Relaxed surfaces of LiRuO3 (R3c)

Miller indices refer to the conventional cell with roughly a = 5.1 Å, c = 13.3 Å. A slab's termination, or an adsorbate's site, needn't be the most stable one. Unless it was free, the lattice is the bulk crystal's, which may come from another functional.

A (10-11) slab (6 Li, 18 O and 6 Ru atoms, net moment 1.5 μB), relaxed in r2SCAN with the first 12 atoms held:
30
Lattice="5.0131 0 0 -2.5065 4.6477 0 0 0 26.4202" pbc="T T F"
Li 0 2.667 10.959
O 3.448 1.055 11.336
Ru 2.507 4.632 11.838
O -0.907 3.7 12.316
O 0.658 1.544 12.829
Li 2.507 1.019 13.022
O 1.565 4.054 13.398
Ru 0 2.984 13.901
O 3.414 2.052 14.379
O -0.658 4.544 14.892
Li 2.507 4.019 15.085
O 0.942 2.406 15.461
O -0.596 3.504 6.352
Ru 0.125 3.271 7.833
O 1.56 2.198 8.119
O 3.28 0.217 8.621
Li 2.523 4.259 9.08
O -1.017 2.88 9.266
Ru 2.514 1.614 9.77
O 0.898 0.724 10.255
O 1.829 3.208 10.714
Ru 2.525 1.394 15.934
O 4.125 0.33 16.415
O 3.092 2.889 16.962
Li -0.028 3.165 17.059
O 1.893 0.49 17.67
Ru 0.095 0.104 17.961
O -0.26 1.729 18.611
Li 2.797 1.982 18.718
O 2.086 3.71 19.242

A (11-20) slab (10 Li, 30 O and 10 Ru atoms), relaxed in r2SCAN:
50
Lattice="5.2805 0 0 0.5214 7.2624 0 0 0 26.3293" pbc="T T F"
O 4.114 6.706 6.894
O 1.414 4.161 7.216
O 2.889 1.864 7.558
Li 5.042 1.706 8.002
Li 5.276 5.177 8.106
Ru 2.735 3.613 8.238
Ru 2.715 0.013 8.275
O 0.926 0.392 8.811
O 3.103 5.437 8.868
O 4.655 3.254 8.994
O 3.68 0.524 9.721
O 1.986 3.158 9.843
O 0.456 5.452 9.992
Ru 5.494 3.647 10.657
Li 2.584 5.159 10.696
Ru 0.567 7.238 10.653
Li 2.349 1.537 10.779
O 0.236 1.811 11.228
O 2.286 6.874 11.486
O 3.938 4.13 11.576
O 1.323 4.13 12.239
O 4.894 6.826 12.283
O 2.872 1.831 12.543
Li 5.039 1.54 13.112
Ru 3.18 7.257 13.149
Ru 2.921 3.625 13.184
Li 5.302 5.175 13.218
O 3.132 5.462 13.789
O 1.062 0.499 14.095
O 4.633 3.193 14.051
O 3.678 0.499 14.757
O 2.024 3.239 14.846
O 0.496 5.442 15.099
Li 2.321 1.523 15.64
Li 2.605 5.167 15.555
Ru 5.232 0.014 15.677
Ru 0.308 3.606 15.679
O 0.196 1.819 16.345
O 2.248 6.787 16.489
O 3.941 4.149 16.601
O 4.916 6.879 17.337
O 2.834 1.801 17.472
O 1.196 4.032 17.507
Ru 2.987 3.639 18.055
Ru 2.997 7.236 18.094
Li 5.026 1.547 18.238
Li 5.323 5.34 18.342
O 3.159 5.487 18.774
O 1.151 0.509 19.121
O 3.89 3.071 19.423

A (11-20) slab (10 Li, 30 O and 10 Ru atoms), relaxed in r2SCAN:
50
Lattice="5.2805 0 0 0.5214 7.2624 0 0 0 26.3293" pbc="T T F"
O 1.312 3.95 7.219
O 4.695 6.83 7.173
O 2.707 1.782 7.532
Li 0.392 1.93 7.933
Li 5.431 5.254 8.042
Ru 2.841 0.013 8.245
Ru 2.722 3.562 8.234
O 3.065 5.412 8.676
O 4.599 3.162 9.009
O 1.007 0.487 9.098
O 3.631 0.522 9.816
O 1.949 3.172 9.855
O 0.418 5.447 9.974
Li 2.55 5.17 10.6
Li 2.262 1.501 10.731
Ru 5.439 3.631 10.653
Ru 0.543 7.252 10.659
O 0.15 1.823 11.318
O 3.875 4.145 11.56
O 2.189 6.809 11.55
O 1.26 4.123 12.23
O 4.8 6.833 12.278
O 2.796 1.817 12.524
Li 4.962 1.533 13.159
Ru 2.863 3.619 13.155
Li 5.227 5.183 13.175
Ru 3.123 7.25 13.18
O 3.057 5.447 13.811
O 1.001 0.486 14.109
O 4.541 3.193 14.055
O 3.613 0.508 14.779
O 1.927 3.172 14.781
O 0.413 5.456 15.019
Li 2.512 5.156 15.606
Ru 5.176 0.002 15.693
Li 2.293 1.537 15.738
Ru 0.281 3.619 15.662
O 0.155 1.821 16.36
O 3.894 4.191 16.509
O 2.205 6.826 16.494
O 1.272 4.118 17.229
O 4.865 6.805 17.338
O 2.836 1.801 17.656
Ru 3.075 3.662 18.071
Ru 2.958 7.211 18.119
Li 5.107 1.604 18.287
Li 5.389 5.179 18.358
O 3.037 5.44 18.802
O 4.515 3.294 19.068
O 1.127 0.439 19.185

A (10-11) slab (6 Li, 18 O and 6 Ru atoms, net moment 0.7 μB), relaxed in r2SCAN with the first 12 atoms held:
30
Lattice="5.0131 0 0 -2.5065 4.6477 0 0 0 26.2839" pbc="T T F"
O 3.414 2.052 10.823
O -0.658 4.544 11.336
Li 2.507 4.019 11.528
O 0.942 2.406 11.905
Ru 2.507 1.336 12.408
O 4.106 0.404 12.885
O 3.164 2.896 13.398
Li 0 2.371 13.591
O 1.565 0.758 13.968
Ru 2.507 4.335 14.47
O 0.907 3.404 14.948
O -0.658 1.248 15.461
O 4.596 0.714 7.044
Li 0.254 2.433 7.56
O 2.196 2.689 7.64
Ru 2.567 4.285 8.304
O -0.67 3.861 8.612
O 0.618 1.541 9.303
Li 2.458 1.016 9.464
O 1.563 4.142 9.843
Ru 0.012 2.936 10.368
Li 2.508 1.661 15.35
O -1.646 3.666 16.046
Ru 0.014 2.791 16.533
O 1.486 1.51 17.002
Li 0.004 0.171 17.205
O 0.78 4.184 17.675
O -0.93 2.179 18.154
Ru 2.623 1.136 18.449
O 1.884 0.903 19.922

A (01-15) slab (10 Li, 30 O and 10 Ru atoms), relaxed in r2SCAN with the first 20 atoms held:
50
Lattice="5.0131 0 0 2.5065 8.4772 0 0 0 25.4174" pbc="T T F"
O 4.071 5.243 10.603
Ru 5.013 6.895 10.807
Li 5.013 3.594 10.955
O 3.414 0.124 11.14
O 1.849 3.902 11.422
O 3.448 7.629 11.734
Ru 5.013 0.803 11.938
Li 2.507 5.98 12.086
O 4.106 2.51 12.271
O 5.671 6.288 12.553
O 1.565 1.538 12.865
Ru 2.507 3.189 13.069
Li 5.013 8.366 13.217
O 3.414 4.896 13.402
O 4.355 0.196 13.684
O 5.955 3.924 13.996
Ru 5.013 5.575 14.2
Li 5.013 2.274 14.348
O 4.106 7.282 14.533
O 3.164 2.582 14.814
O 5.025 7.025 6.592
O 1.545 1.418 7.493
Ru 5.069 8.382 7.636
Li 5.014 5.329 7.838
O 3.144 5.285 8.038
O 4.269 0.393 8.107
Ru 5.125 2.074 8.64
Li 2.588 7.122 8.626
O 5.896 3.832 8.738
O 4.278 7.716 9.186
O 3.446 2.827 9.33
Ru 2.533 4.513 9.554
O 6.533 6.22 9.861
O 0.738 1.606 10.3
Li 2.591 1.809 10.726
O 6.54 6.289 15.188
Li 2.514 4.642 15.352
Ru 2.522 7.955 15.414
O 0.936 1.216 15.572
O 4.332 4.998 16.04
O 3.458 0.199 16.402
Ru 2.444 1.796 16.539
Li 4.922 7.073 16.523
O 1.666 3.662 16.794
O 3.141 7.451 17.041
O 4.117 2.54 17.519
Ru 5.045 4.069 17.456
Li 4.987 0.626 17.897
O 1.75 1.328 18.111
O 5.055 5.016 18.843

A (01-12) slab (6 Li, 18 O and 6 Ru atoms), relaxed in r2SCAN with the first 10 atoms held:
30
Lattice="5.0131 0 0 0 5.2805 0 0 0 23.9495" pbc="T T F"
O 4.106 1.932 10.841
O 3.414 4.572 10.841
Ru 0 0.246 11.271
Ru 2.507 2.887 11.271
O 1.565 1.307 11.794
O 0.942 3.948 11.794
Li 0 2.608 12.819
Li 2.507 5.248 12.819
O 4.355 0.446 13.108
O 3.164 3.086 13.108
O 0.981 1.554 7.091
O 1.52 4.193 7.089
Ru 2.409 2.634 7.707
Ru 0.094 5.275 7.707
O 3.511 1.072 8.002
O 4.003 3.713 8.004
Li 4.891 2.417 9.175
Li 2.628 5.047 9.173
O 0.763 0.206 9.43
O 1.742 2.848 9.43
O 0.907 2.163 14.415
O 1.596 4.803 14.415
Ru 0.039 0.483 14.982
Ru 2.464 3.123 14.981
O 3.439 1.56 15.48
O 4.078 4.201 15.48
Li 2.469 0.123 16.435
Li 0.036 2.763 16.429
O 0.671 0.785 16.631
O 1.835 3.423 16.632

A (0001) slab (18 Li, 54 O and 18 Ru atoms, net moment 4.4 μB), relaxed in r2SCAN with the first 42 atoms held:
90
Lattice="8.6829 0 0 4.3414 7.5196 0 0 0 28.2288" pbc="T T F"
Li 2.894 0 11.627
Li 7.236 2.507 11.627
Li 2.894 5.013 11.627
O 5.625 1.599 12.185
O 8.827 1.565 12.185
O 2.914 1.849 12.185
O 4.486 4.071 12.185
O 9.966 4.106 12.185
O 7.256 4.355 12.185
O 5.625 6.612 12.185
O 8.827 6.578 12.185
O 11.597 6.862 12.185
Ru 5.789 0 13.22
Ru 1.447 2.507 13.22
Ru 5.789 5.013 13.22
Li 0 0 13.835
Li 4.341 2.507 13.835
Li 8.683 5.013 13.835
O 4.361 0.658 14.394
O 1.591 0.942 14.394
O 7.072 0.907 14.394
O 8.703 3.164 14.394
O 2.73 3.414 14.394
O 5.933 3.448 14.394
O 4.361 5.671 14.394
O 7.072 5.92 14.394
O 10.274 5.955 14.394
Ru 2.894 0 15.428
Ru 7.236 2.507 15.428
Ru 2.894 5.013 15.428
Li 5.789 0 16.043
Li 1.447 2.507 16.043
Li 5.789 5.013 16.043
O 3.038 1.565 16.602
O 8.519 1.599 16.602
O 5.808 1.849 16.602
O 4.177 4.106 16.602
O 7.38 4.071 16.602
O 10.15 4.355 16.602
O 8.519 6.612 16.602
O 11.721 6.578 16.602
O 5.808 6.862 16.602
Li 0 0 7.232
O 3.323 0.938 7.548
O 6.209 2.409 7.548
O 3.492 4.173 7.548
O 8.862 1.809 7.884
O 5.819 6.46 7.884
O 11.368 6.77 7.884
Li 4.341 2.507 8.154
Ru 7.413 2.345 8.783
Ru 11.628 5.248 8.783
Ru 7.007 7.446 8.783
Li 10.123 2.554 9.45
Li 5.834 4.996 9.45
Li 10.092 7.489 9.45
O 4.192 0.92 9.932
O 5.79 3.171 9.932
O 3.042 3.429 9.932
O 8.48 3.447 9.888
O 10.141 5.62 9.888
O 7.428 5.972 9.888
O 1.5 0.718 10.006
O 7.311 0.94 10.006
O 4.213 5.861 10.006
Ru 4.341 2.507 10.985
Ru 8.683 5.013 11.028
Ru 0 0 11.082
Ru 4.341 2.507 17.619
Ru 8.683 5.013 17.6
Ru 0 0 17.668
Li 2.806 0.089 18.136
Li 7.203 2.385 18.136
Li 3.015 5.046 18.136
O 8.708 3.394 18.726
O 7.268 5.801 18.726
O 10.073 5.845 18.726
O 4.392 0.913 18.844
O 2.936 3.26 18.844
O 5.697 3.347 18.844
O 7.245 0.6 18.982
O 1.239 0.946 18.982
O 4.541 5.974 18.982
Ru 10.101 2.647 19.675
Ru 5.924 4.968 19.675
Ru 10.023 7.425 19.675
O 9.784 3.201 21.269
O 6.563 4.965 21.269
Li 8.683 5.013 21.339
O 9.701 6.873 21.269
